Relaxed crystal structures

Hf2OsSi2 (C2/m), relaxed in r2SCAN:
{"group": "C2/m", "cell": {"a": 9.916, "b": 4.028, "c": 9.424, "beta": 118.42}, "sites": [["Hf", "4i", -0.0085, 0, 0.3173], ["Hf", "4i", 0.1839, 0, 0.0991], ["Os", "4i", 0.275, 0, 0.6271], ["Si", "4i", 0.3605, 0, 0.4275], ["Si", "4i", 0.4808, 0, 0.1209]]}

Hf12Ta5WSi12 (P4/m), no spin, relaxed in r2SCAN:
{"group": "P4/m", "cell": {"a": 6.771, "c": 11.12}, "sites": [["W", "1a", 0, 0, 0], ["Ta", "2g", 0, 0, 0.3339], ["Ta", "1c", 0.5, 0.5, 0], ["Ta", "2h", 0.5, 0.5, 0.333], ["Hf", "8l", 0.1737, 0.6763, 0.1663], ["Hf", "4k", 0.175, 0.6751, 0.5], ["Si", "4j", 0.3728, 0.8749, 0], ["Si", "8l", 0.3746, 0.874, 0.3331]]}

Hf2VSi2 (P4/mbm), relaxed in r2SCAN:
{"group": "P4/mbm", "cell": {"a": 6.616, "c": 3.761}, "sites": [["V", "2a", 0, 0, 0], ["Hf", "4h", 0.1744, 0.6744, 0.5], ["Si", "4g", 0.3715, 0.8715, 0]]}

LaHf2Os2 (I4/mmm), relaxed in r2SCAN:
{"group": "I4/mmm", "cell": {"a": 4.411, "c": 11.489}, "sites": [["La", "2a", 0, 0, 0], ["Hf", "4d", 0, 0.5, 0.25], ["Os", "4e", 0, 0, 0.3885]]}

YHf2Ir2 (I4/mmm), relaxed in r2SCAN:
{"group": "I4/mmm", "cell": {"a": 4.448, "c": 10.942}, "sites": [["Y", "2a", 0, 0, 0], ["Hf", "4d", 0, 0.5, 0.25], ["Ir", "4e", 0, 0, 0.3846]]}
